Relaxed point defects in Ta3W (Immm)

Each is one defect in a periodic cell, named by the atoms that it adds and removes. Nearby atoms may have rearranged, and its site needn't be the most stable one. Unless it was free, the lattice is the bulk crystal's, which may come from another functional.

One interstitial C atom (CTa48W16), relaxed in r2SCAN with the lattice free:
65
Lattice="6.5111 9.3085 -0.0385 6.5111 0.0388 -9.2848 -6.5111 0.0388 -9.2848" pbc="T T T"
Ta 4.902 4.701 -16.199
Ta 1.672 4.772 -16.212
Ta -1.569 0.085 -16.14
Ta 1.589 0.085 -16.14
C 0.01 1.225 -15.072
Ta -1.573 2.349 -13.98
Ta 1.593 2.349 -13.98
W 3.258 4.689 -13.958
Ta 1.633 7.032 -13.961
W 3.271 9.336 -13.953
Ta 4.853 6.955 -13.949
W 6.521 9.102 -13.724
Ta 1.623 4.68 -11.726
Ta 4.877 4.681 -11.731
Ta 4.852 9.325 -11.653
Ta 8.19 9.325 -11.653
Ta -3.237 2.365 -11.552
Ta 3.256 2.365 -11.552
Ta 6.521 2.366 -11.572
Ta 0.01 7.012 -11.555
Ta 0.01 2.338 -11.525
Ta 3.238 7.004 -11.543
Ta 6.521 7 -11.536
Ta 9.803 7.004 -11.543
W 4.864 2.374 -9.374
Ta 6.521 4.728 -9.353
W -1.615 2.356 -9.3
W 1.635 2.356 -9.3
Ta -3.219 4.697 -9.326
Ta 0.01 4.681 -9.317
Ta 3.239 4.697 -9.326
W -1.607 7.015 -9.312
W 1.626 7.015 -9.312
W 4.88 7.018 -9.312
W 8.162 7.018 -9.312
Ta 3.258 9.333 -9.322
Ta 6.521 9.338 -9.301
Ta 9.784 9.333 -9.322
Ta 6.521 2.563 -7.284
Ta 0.01 2.335 -7.063
Ta -3.24 2.357 -7.084
Ta 3.259 2.357 -7.084
Ta 0.01 6.991 -7.061
Ta 3.257 7.008 -7.082
Ta 6.521 7.026 -7.084
Ta 9.784 7.008 -7.082
Ta 1.628 4.662 -6.914
Ta 4.858 4.734 -6.928
Ta 4.876 9.331 -6.916
Ta 8.165 9.331 -6.916
Ta -1.629 2.322 -4.669
Ta 1.648 2.322 -4.669
W 0.01 4.629 -4.677
W 3.273 4.65 -4.674
W 6.521 4.678 -4.687
Ta 1.678 6.916 -4.664
Ta 4.898 6.993 -4.676
W 3.26 9.297 -4.668
W 6.521 9.319 -4.694
Ta 4.903 9.306 -2.458
Ta 8.139 9.306 -2.458
Ta 1.654 4.642 -2.446
Ta 4.908 4.641 -2.442
W 1.667 2.335 -0.089
Ta 6.521 9.307 -0.067
